Relaxed structures: Imma BaAg2(011) on Fm-3m Al(111)

2 cells of BaAg2(011) on 8 of Al(111), with [100] along [1-21]; the film is strained by −1.6% and −2.7% in the plane and +2.3% along its normal. The learned potential PET-MAD placed the film on the substrate, for up to three pairs of terminations. DFT then relaxed up to 6 Å on each side of the interface, with the rest of the substrate held and the rest of the film rigid, and the same atoms of each slab alone.

The interface (16 Ag, 48 Al and 8 Ba atoms), relaxed in r2SCAN+rVV10:
72
Lattice="0 4.8717 0 -11.2508 0 0 0 0 38.4" pbc="T T F"
Al -9.846 0.803 7.387
Al -7.034 0.803 7.387
Al -4.221 0.803 7.387
Al -1.408 0.803 7.387
Al -8.44 3.239 7.387
Al -5.627 3.239 7.387
Al -2.814 3.239 7.387
Al -0.002 3.239 7.387
Al -11.249 1.62 9.705
Al -8.437 1.62 9.705
Al -5.624 1.62 9.705
Al -2.811 1.62 9.705
Al -9.843 4.056 9.705
Al -7.03 4.056 9.705
Al -4.217 4.056 9.705
Al -1.405 4.056 9.705
Al -8.438 0 12.002
Al -5.625 0 12.002
Al -2.813 0 12.002
Al 0 0 12.002
Al -9.844 2.436 12.002
Al -7.032 2.436 12.002
Al -4.219 2.436 12.002
Al -1.406 2.436 12.002
Al -9.844 0.812 14.298
Al -7.032 0.812 14.298
Al -4.219 0.812 14.298
Al -1.406 0.812 14.298
Al -8.438 3.248 14.298
Al -5.625 3.248 14.298
Al -2.813 3.248 14.298
Al 0 3.248 14.298
Al -11.249 1.645 16.6
Al -8.441 1.634 16.622
Al -5.622 1.622 16.579
Al -2.816 1.616 16.623
Al -9.833 4.085 16.611
Al -7.024 4.07 16.605
Al -4.206 4.052 16.624
Al -1.409 4.064 16.584
Al -11.228 0.066 18.867
Al -4.243 2.337 18.914
Al -1.424 2.418 18.881
Al -7.057 2.463 18.878
Al -9.876 2.551 18.92
Al -5.611 4.82 18.872
Al -8.384 0.058 18.968
Al -2.76 4.834 18.966
Ag -9.786 1.093 21.078
Ag -4.165 3.793 21.071
Ag -2.95 1.351 21.363
Ag -8.572 3.534 21.353
Ba -6.327 1.232 21.965
Ba -0.719 3.674 21.961
Ag -1.792 1.24 24.025
Ag -7.419 3.667 24.02
Ba -9.667 1.236 24.784
Ba -4.043 3.673 24.786
Ag -6.375 1.23 25.268
Ag -0.748 3.676 25.267
Ba -1.488 1.234 27.501
Ba -7.114 3.669 27.501
Ag -4.841 1.237 27.619
Ag -10.467 3.673 27.619
Ag -9.418 1.238 28.623
Ag -3.793 3.674 28.623
Ag -6.936 1.236 29.938
Ag -1.311 3.672 29.938
Ag -0.223 1.235 30.597
Ag -5.848 3.671 30.597
Ba -3.611 1.234 31.069
Ba -9.237 3.67 31.069

The strained slab of Imma BaAg2(011) alone (16 Ag and 8 Ba atoms), relaxed in r2SCAN+rVV10:
24
Lattice="0 4.8717 0 -11.2508 0 0 0 0 23.04" pbc="T T F"
Ba -7.386 1.229 6.756
Ba -1.76 3.665 6.756
Ag -10.76 1.228 7.181
Ag -5.134 3.664 7.181
Ag -4.064 1.228 7.89
Ag -9.69 3.664 7.89
Ag -1.577 1.23 9.18
Ag -7.202 3.666 9.18
Ag -6.175 1.23 10.241
Ag -0.55 3.666 10.241
Ba -9.53 1.23 10.329
Ba -3.904 3.666 10.329
Ba -1.467 1.229 12.705
Ba -7.093 3.665 12.705
Ag -4.82 1.233 12.823
Ag -10.445 3.668 12.823
Ag -9.397 1.234 13.827
Ag -3.772 3.67 13.827
Ag -6.915 1.231 15.143
Ag -1.289 3.667 15.143
Ag -0.202 1.23 15.801
Ag -5.827 3.666 15.801
Ba -3.59 1.23 16.273
Ba -9.215 3.666 16.273
